Relaxed structures from a DFT study of the Σ19 (116)[1-10] symmetric tilt grain boundary in CsCl-type RhAl

They can include metastable forms and reference structures, such as a clean host or a free molecule. Learned potentials proposed many of the starting structures, and made any amorphous part.

One form of the boundary (50 Al and 50 Rh atoms), relaxed in r2SCAN:
100
Lattice="4.2123 0 0 0 12.9832 0 0 0 24.9403" pbc="T T T"
Al 3.159 3.246 0.02
Rh 3.159 9.737 0.02
Al 1.053 5.284 0.512
Rh 1.053 11.792 0.477
Rh 3.159 0.832 1.002
Al 3.159 7.341 1.005
Rh 1.053 2.902 1.449
Al 1.053 9.401 1.478
Rh 3.159 4.94 1.95
Al 3.159 11.421 1.984
Al 1.053 0.47 2.455
Rh 1.053 6.959 2.465
Al 3.159 2.567 2.921
Rh 3.159 9.053 2.873
Rh 1.053 11.09 3.441
Al 1.053 4.574 3.533
Rh 3.159 0.061 3.937
Al 3.159 6.557 3.911
Rh 1.053 2.17 4.239
Al 1.053 8.734 4.289
Rh 3.159 4.254 4.964
Al 3.159 10.769 5.226
Rh 1.053 6.236 5.493
Al 1.053 12.672 5.507
Al 3.159 1.875 5.611
Rh 3.159 8.321 5.572
Rh 1.053 1.83 6.938
Al 1.053 8.367 6.899
Al 3.159 6.18 7.003
Rh 3.159 12.728 7.017
Al 1.053 4.277 7.284
Rh 1.053 10.746 7.546
Al 3.159 2.242 8.22
Rh 3.159 8.662 8.271
Al 1.053 0.065 8.599
Rh 1.053 6.553 8.573
Al 3.159 11.066 8.977
Rh 3.159 4.599 9.068
Rh 1.053 2.561 9.637
Al 1.053 9.058 9.589
Rh 3.159 0.467 10.045
Al 3.159 6.962 10.054
Al 1.053 4.929 10.526
Rh 1.053 11.431 10.56
Al 3.159 2.91 11.032
Rh 3.159 9.394 11.061
Al 1.053 0.85 11.505
Rh 1.053 7.324 11.508
Rh 3.159 5.3 12.033
Al 3.159 11.776 11.998
Rh 1.053 3.246 12.49
Al 1.053 9.737 12.49
Rh 3.159 1.191 12.947
Al 3.159 7.699 12.982
Al 1.053 5.642 13.475
Rh 1.053 12.151 13.472
Al 3.159 3.582 13.948
Rh 3.159 10.081 13.919
Rh 1.053 8.043 14.42
Al 1.053 1.562 14.454
Rh 3.159 6.025 14.935
Al 3.159 12.513 14.926
Rh 1.053 3.931 15.343
Al 1.053 10.417 15.391
Rh 3.159 1.893 15.911
Al 3.159 8.409 16.003
Al 1.053 6.427 16.381
Rh 1.053 12.922 16.407
Rh 3.159 10.813 16.709
Al 3.159 4.25 16.76
Rh 1.053 8.729 17.434
Al 1.053 2.215 17.696
Al 3.159 0.311 17.977
Rh 1.053 4.662 18.042
Rh 3.159 6.747 17.963
Al 1.053 11.108 18.081
Al 3.159 4.617 19.369
Rh 3.159 11.153 19.408
Rh 1.053 0.255 19.487
Al 1.053 6.803 19.473
Al 3.159 8.706 19.754
Rh 3.159 2.238 20.016
Rh 1.053 4.321 20.741
Al 1.053 10.741 20.691
Rh 3.159 6.43 21.043
Al 3.159 12.918 21.069
Al 1.053 1.918 21.447
Rh 1.053 8.384 21.539
Al 3.159 3.925 22.059
Rh 3.159 10.422 22.107
Al 1.053 6.021 22.525
Rh 1.053 12.516 22.515
Rh 3.159 1.552 23.03
Al 3.159 8.054 22.996
Rh 1.053 3.589 23.531
Al 1.053 10.074 23.502
Rh 3.159 5.659 23.978
Al 3.159 12.133 23.975
Al 1.053 1.207 24.468
Rh 1.053 7.683 24.503

One form of the boundary (50 Al and 50 Rh atoms), relaxed in r2SCAN:
100
Lattice="4.2123 0 0 0 12.9832 0 0 0 25.0092" pbc="T T T"
Rh 2.106 10.738 0.18
Al 2.106 4.229 0.356
Rh 0 12.789 0.743
Al 0 6.264 0.781
Al 2.106 8.318 1.207
Rh 2.106 1.857 1.331
Al 0 10.4 1.631
Rh 0 3.896 1.824
Al 2.106 12.463 2.229
Rh 2.106 5.88 2.26
Rh 0 7.927 2.646
Al 0 1.555 2.818
Rh 2.106 10.067 2.985
Al 2.106 3.546 3.473
Rh 0 12.098 3.64
Al 0 5.492 3.836
Al 2.106 7.493 4.095
Rh 2.106 1.122 4.181
Al 0 9.738 4.358
Rh 0 3.199 4.896
Al 2.106 11.803 5.356
Rh 2.106 5.196 5.517
Al 0 0.764 5.621
Rh 0 7.3 5.559
Rh 2.106 9.356 5.609
Al 0 9.445 6.912
Rh 2.106 0.814 7.015
Al 2.106 7.315 7.036
Al 0 5.182 7.086
Al 2.106 3.269 7.459
Rh 0 11.806 7.466
Rh 2.106 9.739 8.248
Al 0 1.265 8.354
Rh 0 7.603 8.513
Rh 2.106 5.552 8.769
Al 2.106 12.148 8.892
Rh 0 3.614 9.236
Al 0 10.123 9.538
Rh 2.106 1.581 9.806
Al 2.106 7.98 9.94
Al 0 5.923 10.316
Rh 0 12.508 10.378
Al 2.106 3.941 10.734
Rh 2.106 10.459 10.983
Al 0 1.933 11.24
Rh 0 8.369 11.387
Rh 2.106 6.328 11.806
Al 2.106 12.85 11.808
Rh 0 4.31 12.261
Al 0 10.787 12.388
Rh 2.106 2.246 12.684
Al 2.106 8.755 12.861
Rh 0 0.195 13.247
Al 0 6.719 13.286
Al 2.106 4.665 13.711
Rh 2.106 11.126 13.836
Al 0 2.583 14.135
Rh 0 9.087 14.328
Al 2.106 0.52 14.733
Rh 2.106 7.103 14.764
Rh 0 5.057 15.151
Al 0 11.428 15.323
Rh 2.106 2.916 15.489
Al 2.106 9.437 15.978
Rh 0 0.885 16.144
Al 0 7.491 16.341
Al 2.106 5.491 16.599
Rh 2.106 11.861 16.686
Al 0 3.245 16.862
Rh 0 9.784 17.401
Al 2.106 1.18 17.86
Rh 2.106 7.787 18.022
Rh 2.106 3.627 18.113
Rh 0 5.683 18.064
Al 0 12.219 18.126
Al 0 3.538 19.416
Al 2.106 5.668 19.54
Rh 2.106 12.169 19.52
Al 0 7.802 19.59
Rh 0 1.177 19.97
Al 2.106 9.714 19.964
Rh 2.106 3.244 20.753
Al 0 11.718 20.859
Rh 0 5.38 21.018
Rh 2.106 7.431 21.273
Al 2.106 0.835 21.397
Rh 0 9.369 21.741
Al 0 2.86 22.043
Rh 2.106 11.402 22.311
Al 2.106 5.003 22.445
Al 0 7.06 22.821
Rh 0 0.475 22.883
Al 2.106 9.042 23.239
Rh 2.106 2.525 23.487
Al 0 11.05 23.744
Rh 0 4.614 23.891
Al 2.106 0.133 24.313
Rh 2.106 6.655 24.311
Rh 0 8.673 24.765
Al 0 2.196 24.892

One form of the boundary (102 Al and 102 Rh atoms), relaxed in r2SCAN:
204
Lattice="8.4246 0 0 4.2123 12.9832 0 0 0 25.5227" pbc="T T T"
Al 2.067 4.554 0.025
Al 6.289 4.551 0.013
Rh 6.286 11.073 0.065
Rh 10.5 11.079 0.052
Rh 8.392 0.133 0.521
Al 8.383 6.601 0.522
Rh 4.179 0.123 0.555
Al 4.186 6.629 0.555
Rh 2.069 2.152 1.041
Rh 6.285 2.158 1.019
Al 6.287 8.66 1.061
Al 10.497 8.669 1.064
Rh 4.181 4.232 1.468
Rh 8.389 4.222 1.456
Al 4.176 10.705 1.525
Al 8.39 10.699 1.533
Rh 2.072 6.265 1.978
Rh 6.285 6.267 1.986
Al 6.286 12.738 2.01
Al 10.498 12.74 2.002
Al 4.18 1.809 2.484
Al 8.393 1.806 2.478
Rh 4.185 8.314 2.518
Rh 8.382 8.299 2.522
Al 2.077 3.878 2.926
Al 6.287 3.882 2.928
Rh 10.501 10.379 2.936
Rh 6.269 10.372 2.986
Al 4.185 5.94 3.516
Al 8.386 5.896 3.466
Rh 4.18 12.378 3.451
Rh 8.391 12.378 3.468
Rh 2.065 1.412 3.932
Rh 6.301 1.413 3.922
Al 10.508 7.94 3.947
Al 6.273 7.971 4.002
Rh 4.184 3.537 4.293
Rh 8.397 3.528 4.29
Al 8.352 10.032 4.456
Al 4.18 10.049 4.555
Rh 2.068 5.574 4.914
Rh 6.286 5.567 4.929
Al 6.264 12.003 5.082
Al 10.525 12.009 5.06
Al 8.402 0.907 5.432
Al 4.188 1.02 5.362
Rh 8.374 7.518 5.422
Rh 4.192 7.594 5.443
Al 2.087 3.211 5.681
Al 6.303 3.205 5.677
Rh 10.472 9.631 5.694
Rh 6.248 9.648 5.911
Rh 8.388 11.728 6.588
Al 4.209 5.308 6.714
Al 8.407 5.281 6.761
Rh 2.094 0.767 6.907
Rh 6.299 0.775 6.902
Rh 8.416 2.816 6.945
Al 10.55 7.207 6.922
Rh 4.202 2.844 6.956
Al 6.289 7.254 6.967
Al 8.347 9.332 7.048
Rh 4.188 11.578 6.954
Rh 10.553 9.417 8.236
Al 2.106 2.958 8.263
Al 6.324 2.98 8.261
Al 4.213 0.774 8.401
Al 8.437 0.776 8.407
Rh 4.232 7.343 8.409
Rh 8.459 7.327 8.442
Al 6.394 11.716 8.524
Al 10.54 11.838 8.652
Rh 2.126 5.32 8.9
Rh 6.365 5.365 8.895
Al 4.395 9.8 9.118
Rh 4.238 3.273 9.623
Rh 8.436 3.257 9.62
Al 8.501 9.77 9.579
Al 6.34 7.762 9.812
Rh 2.134 1.142 9.916
Rh 6.336 1.146 9.921
Al 10.581 7.667 9.926
Al 8.457 5.649 10.346
Al 4.245 5.682 10.305
Rh 4.26 12.1 10.302
Rh 8.443 12.141 10.354
Rh 6.345 10.138 10.804
Al 2.132 3.643 10.933
Al 6.341 3.657 10.938
Rh 10.591 10.136 10.937
Rh 4.267 8.084 11.312
Al 4.239 1.546 11.378
Al 8.453 1.523 11.36
Rh 8.44 8.036 11.361
Al 6.347 12.481 11.815
Al 10.568 12.482 11.816
Rh 2.142 6.024 11.869
Rh 6.348 6.026 11.853
Al 4.26 10.467 12.294
Al 8.463 10.467 12.323
Rh 4.242 3.991 12.403
Rh 8.455 3.981 12.4
Rh 2.137 1.905 12.813
Rh 6.351 1.91 12.827
Al 6.347 8.432 12.775
Al 10.57 8.429 12.786
Al 4.254 6.382 13.284
Al 8.451 6.355 13.317
Rh 4.244 12.85 13.282
Rh 8.458 12.86 13.316
Al 2.139 4.315 13.825
Al 6.35 4.324 13.823
Rh 6.352 10.825 13.78
Rh 10.568 10.831 13.802
Rh 4.248 8.762 14.218
Rh 8.455 8.751 14.23
Al 4.247 2.285 14.294
Al 8.461 2.278 14.286
Rh 6.352 6.717 14.748
Rh 10.565 6.718 14.739
Al 2.139 0.244 14.763
Al 6.351 0.245 14.772
Al 4.244 11.177 15.239
Al 8.457 11.174 15.245
Rh 4.255 4.685 15.283
Rh 8.452 4.669 15.279
Rh 2.136 2.604 15.697
Rh 6.368 2.611 15.747
Al 6.349 9.101 15.69
Al 10.56 9.105 15.688
Rh 4.246 0.605 16.229
Rh 8.457 0.605 16.212
Al 4.25 7.087 16.227
Al 8.452 7.043 16.277
Al 2.128 5.043 16.708
Rh 6.335 11.57 16.683
Rh 10.572 11.571 16.693
Al 6.364 5.012 16.764
Rh 8.452 9.447 17.055
Rh 4.239 9.455 17.051
Al 4.284 2.951 17.218
Al 8.457 2.934 17.317
Rh 6.351 7.416 17.69
Rh 10.569 7.409 17.675
Al 2.111 0.974 17.822
Al 6.373 0.981 17.844
Al 8.448 11.963 18.123
Rh 8.445 5.389 18.204
Rh 4.263 5.465 18.183
Al 4.235 12.077 18.193
Al 6.334 9.778 18.439
Al 10.55 9.772 18.442
Rh 2.165 3.353 18.456
Rh 6.389 3.335 18.673
Rh 4.249 1.255 19.35
Al 4.23 7.702 19.523
Al 8.427 7.676 19.475
Rh 8.449 1.405 19.715
Al 6.348 5.729 19.729
Al 2.087 5.776 19.684
Rh 8.435 10.14 19.718
Rh 4.221 10.168 19.706
Rh 6.338 12.208 19.663
Rh 10.542 12.216 19.668
Al 4.289 3.651 19.809
Rh 2.084 3.567 20.997
Al 6.313 10.003 21.022
Al 10.531 10.026 21.024
Rh 8.405 5.64 21.171
Rh 4.178 5.656 21.204
Al 4.2 12.207 21.169
Al 8.424 12.209 21.162
Al 6.243 1.267 21.286
Al 2.097 1.145 21.414
Rh 6.272 7.619 21.656
Rh 10.511 7.663 21.661
Al 8.242 3.183 21.88
Al 4.136 3.213 22.34
Rh 4.201 9.726 22.381
Rh 8.399 9.71 22.384
Al 6.297 5.221 22.573
Al 2.056 5.316 22.687
Rh 6.301 11.838 22.683
Rh 10.503 11.842 22.677
Rh 4.194 0.842 23.115
Rh 8.377 0.883 23.063
Al 4.18 7.334 23.108
Al 8.392 7.301 23.067
Rh 6.292 2.845 23.565
Rh 2.046 2.847 23.698
Al 6.296 9.326 23.699
Al 10.505 9.34 23.695
Rh 4.197 4.947 24.122
Rh 8.37 4.899 24.074
Al 8.398 11.437 24.14
Al 4.184 11.46 24.121
Al 2.069 0.502 24.577
Al 6.29 0.502 24.576
Rh 6.289 6.957 24.614
Rh 10.495 6.959 24.63
Al 4.174 2.516 25.084
Al 8.377 2.516 25.056
Rh 4.181 9.002 25.162
Rh 8.395 8.992 25.164

One form of the boundary (50 Al and 50 Rh atoms), relaxed in r2SCAN:
100
Lattice="4.2123 0 0 0 12.9832 0 0 0 25.2059" pbc="T T T"
Rh 0 8.524 -0.001
Rh 2.106 10.601 0.428
Al 2.106 4.089 0.456
Al 0 6.113 0.94
Rh 0 12.625 0.942
Rh 2.106 1.685 1.426
Al 2.106 8.181 1.43
Rh 0 3.769 1.84
Al 0 10.264 1.886
Rh 2.106 5.775 2.418
Al 2.106 12.279 2.477
Al 0 1.3 2.863
Rh 0 7.77 2.86
Rh 2.106 9.892 3.304
Al 2.106 3.433 3.432
Al 0 5.416 4.039
Rh 0 11.883 3.993
Rh 2.106 0.962 4.326
Al 2.106 7.437 4.372
Al 0 9.504 4.533
Rh 0 3.02 4.572
Al 0 0.742 5.782
Rh 2.106 5.138 5.782
Rh 0 7.312 5.782
Al 2.106 11.658 5.782
Rh 0 3.02 6.991
Al 0 9.504 7.031
Rh 2.106 0.962 7.237
Al 2.106 7.437 7.191
Al 0 5.416 7.524
Rh 0 11.883 7.57
Al 2.106 3.433 8.132
Rh 2.106 9.892 8.259
Al 0 1.3 8.7
Rh 0 7.77 8.703
Rh 2.106 5.775 9.145
Al 2.106 12.279 9.087
Rh 0 3.769 9.723
Al 0 10.264 9.678
Rh 2.106 1.685 10.138
Al 2.106 8.181 10.133
Al 0 6.113 10.624
Rh 0 12.625 10.621
Al 2.106 4.089 11.107
Rh 2.106 10.601 11.135
Al 0 2.052 11.585
Rh 0 8.524 11.564
Al 2.106 0 12.083
Rh 2.106 6.492 12.083
Rh 0 4.459 12.602
Al 0 10.931 12.581
Rh 2.106 2.382 13.031
Al 2.106 8.894 13.059
Rh 0 0.358 13.545
Al 0 6.87 13.543
Al 2.106 4.802 14.033
Rh 2.106 11.299 14.029
Rh 0 9.215 14.443
Al 0 2.719 14.489
Rh 2.106 7.208 15.021
Al 2.106 0.704 15.08
Rh 0 5.213 15.463
Al 0 11.683 15.466
Rh 2.106 3.091 15.907
Al 2.106 9.55 16.035
Rh 0 1.1 16.596
Al 0 7.567 16.642
Rh 2.106 12.022 16.929
Al 2.106 5.547 16.975
Al 0 3.479 17.136
Rh 0 9.963 17.175
Al 2.106 1.325 18.385
Rh 0 5.671 18.385
Rh 2.106 7.846 18.385
Al 0 12.241 18.385
Al 0 3.479 19.634
Rh 0 9.963 19.594
Al 2.106 5.547 19.794
Rh 2.106 12.022 19.84
Al 0 7.567 20.127
Rh 0 1.1 20.173
Al 2.106 9.55 20.735
Rh 2.106 3.091 20.862
Rh 0 5.213 21.306
Al 0 11.683 21.303
Al 2.106 0.704 21.689
Rh 2.106 7.208 21.748
Al 0 2.719 22.281
Rh 0 9.215 22.326
Al 2.106 4.802 22.736
Rh 2.106 11.299 22.741
Rh 0 0.358 23.224
Al 0 6.87 23.227
Rh 2.106 2.382 23.738
Al 2.106 8.894 23.71
Rh 0 4.459 24.167
Al 0 10.931 24.188
Al 2.106 0 24.686
Rh 2.106 6.492 24.686
Al 0 2.052 25.184

The cleaved cell (50 Al and 50 Rh atoms), relaxed in r2SCAN:
100
Lattice="4.2123 0 0 0 12.9832 0 0 0 37.9403" pbc="T T F"
Rh 1.054 1.866 7.101
Al 1.054 8.492 7.078
Al 3.16 6.323 7.555
Rh 3.16 12.783 7.562
Al 1.054 4.14 7.901
Rh 1.054 10.701 7.993
Al 3.16 2.179 8.272
Rh 3.16 8.619 8.354
Al 1.054 0.124 8.829
Rh 1.054 6.566 8.786
Rh 3.16 4.583 9.322
Al 3.16 11.06 9.275
Al 1.054 9.065 9.828
Rh 1.054 2.555 9.868
Rh 3.16 0.512 10.341
Al 3.16 6.997 10.317
Al 1.054 4.934 10.8
Rh 1.054 11.448 10.847
Al 3.16 2.885 11.273
Rh 3.16 9.381 11.269
Rh 1.054 7.326 11.736
Al 1.054 0.841 11.773
Rh 3.16 5.297 12.259
Al 3.16 11.79 12.251
Rh 1.054 3.244 12.726
Al 1.054 9.742 12.73
Rh 3.16 1.196 13.212
Al 3.16 7.696 13.225
Al 1.054 5.64 13.718
Rh 1.054 12.144 13.738
Al 3.16 3.579 14.192
Rh 3.16 10.075 14.155
Al 1.054 1.56 14.712
Rh 1.054 8.041 14.651
Rh 3.16 6.022 15.166
Al 3.16 12.513 15.183
Rh 1.054 3.934 15.582
Al 1.054 10.408 15.64
Rh 3.16 1.893 16.159
Al 3.16 8.403 16.245
Al 1.054 6.427 16.619
Rh 1.054 12.916 16.662
Al 3.16 4.249 17.001
Rh 3.16 10.804 16.956
Rh 1.054 8.724 17.673
Al 1.054 2.212 17.953
Al 3.16 0.313 18.228
Rh 3.16 6.741 18.199
Rh 1.054 4.662 18.281
Al 1.054 11.101 18.331
Al 3.16 4.609 19.609
Rh 1.054 0.25 19.741
Al 1.054 6.805 19.712
Rh 3.16 11.154 19.66
Al 3.16 8.704 19.987
Rh 3.16 2.233 20.267
Al 1.054 10.741 20.939
Rh 1.054 4.312 20.984
Rh 3.16 6.424 21.279
Al 3.16 12.919 21.321
Al 1.054 1.912 21.696
Rh 1.054 8.385 21.781
Al 3.16 3.917 22.301
Rh 3.16 10.426 22.358
Al 1.054 6.021 22.757
Rh 1.054 12.514 22.774
Al 3.16 8.052 23.228
Rh 3.16 1.55 23.289
Al 1.054 10.071 23.748
Rh 1.054 3.583 23.786
Rh 3.16 5.652 24.202
Al 3.16 12.132 24.222
Al 1.054 1.205 24.715
Rh 1.054 7.688 24.729
Al 3.16 3.25 25.21
Rh 3.16 9.736 25.214
Al 1.054 5.298 25.689
Rh 1.054 11.788 25.682
Rh 3.16 0.834 26.204
Al 3.16 7.333 26.168
Rh 1.054 2.89 26.671
Al 1.054 9.377 26.667
Rh 3.16 4.957 27.093
Al 3.16 11.425 27.141
Al 1.054 0.505 27.624
Rh 1.054 7.003 27.599
Al 3.16 2.574 28.113
Rh 3.16 9.047 28.073
Rh 1.054 11.075 28.619
Al 1.054 4.568 28.665
Al 3.16 6.615 29.111
Rh 3.16 0.074 29.154
Rh 1.054 2.127 29.586
Al 1.054 8.671 29.668
Rh 3.16 4.209 29.947
Al 3.16 10.632 30.04
Rh 1.054 6.292 30.378
Al 1.054 12.815 30.385
Rh 3.16 8.358 30.839
Al 3.16 2.001 30.862

The cleaved cell (50 Al and 50 Rh atoms), relaxed in r2SCAN:
100
Lattice="4.2123 0 0 0 12.9832 0 0 0 37.9403" pbc="T T F"
Al 1.054 8.45 6.419
Al 3.16 6.285 6.929
Rh 1.054 10.737 7.345
Rh 3.16 8.662 7.648
Al 3.16 2.352 7.847
Al 1.054 0.118 8.185
Rh 1.054 6.654 8.16
Al 3.16 11.118 8.504
Rh 3.16 4.612 8.683
Rh 1.054 2.486 9.098
Al 1.054 9.058 9.144
Rh 3.16 0.501 9.591
Al 3.16 7.027 9.625
Al 1.054 4.917 10.014
Rh 1.054 11.47 10.13
Al 3.16 2.921 10.593
Rh 3.16 9.421 10.576
Al 1.054 0.877 11.06
Rh 1.054 7.345 11.072
Al 3.16 11.808 11.545
Rh 3.16 5.32 11.576
Rh 1.054 3.262 12.019
Al 1.054 9.757 12.03
Rh 3.16 1.219 12.515
Al 3.16 7.723 12.527
Al 1.054 5.657 13.012
Rh 1.054 12.171 13.017
Al 3.16 3.607 13.492
Rh 3.16 10.104 13.459
Al 1.054 1.587 14.008
Rh 1.054 8.068 13.966
Rh 3.16 6.048 14.473
Al 3.16 12.536 14.477
Rh 1.054 3.954 14.886
Al 1.054 10.435 14.935
Rh 3.16 1.919 15.47
Al 3.16 8.429 15.552
Al 1.054 6.448 15.922
Rh 1.054 12.942 15.952
Al 3.16 4.278 16.298
Rh 3.16 10.831 16.254
Rh 1.054 8.748 16.98
Al 1.054 2.232 17.261
Al 3.16 0.325 17.524
Rh 3.16 6.761 17.508
Rh 1.054 4.681 17.581
Al 1.054 11.126 17.622
Al 3.16 4.611 18.908
Rh 1.054 0.257 19.032
Al 1.054 6.81 19.016
Rh 3.16 11.155 18.952
Al 3.16 8.71 19.307
Rh 3.16 2.234 19.568
Al 1.054 10.735 20.229
Rh 1.054 4.314 20.281
Rh 3.16 6.426 20.578
Al 3.16 12.915 20.614
Al 1.054 1.914 20.994
Rh 1.054 8.383 21.079
Al 3.16 3.922 21.602
Rh 3.16 10.418 21.65
Al 1.054 6.019 22.058
Rh 1.054 12.511 22.051
Al 3.16 8.05 22.535
Rh 3.16 1.549 22.578
Al 1.054 10.067 23.046
Rh 1.054 3.585 23.081
Rh 3.16 5.655 23.51
Al 3.16 12.125 23.512
Al 1.054 1.199 24.004
Rh 1.054 7.684 24.025
Al 3.16 3.247 24.51
Rh 3.16 9.727 24.515
Rh 1.054 11.783 24.95
Al 1.054 5.294 24.985
Rh 3.16 0.832 25.467
Al 3.16 7.34 25.492
Rh 1.054 2.886 25.949
Al 1.054 9.38 25.976
Rh 3.16 4.947 26.412
Al 3.16 11.414 26.448
Al 1.054 0.471 26.918
Rh 1.054 7 26.901
Al 3.16 2.546 27.422
Rh 3.16 9.049 27.397
Al 1.054 4.604 27.902
Rh 1.054 11.068 27.891
Rh 3.16 0.117 28.331
Al 3.16 6.591 28.451
Rh 1.054 2.167 28.784
Al 1.054 8.684 28.944
Rh 3.16 4.19 29.332
Al 3.16 10.695 29.45
Rh 1.054 6.211 29.753
Al 1.054 12.719 29.855
Rh 3.16 8.33 30.139
Al 3.16 1.888 30.329
Al 1.054 3.901 30.71
Rh 3.16 12.518 31.087
Rh 1.054 1.583 31.521
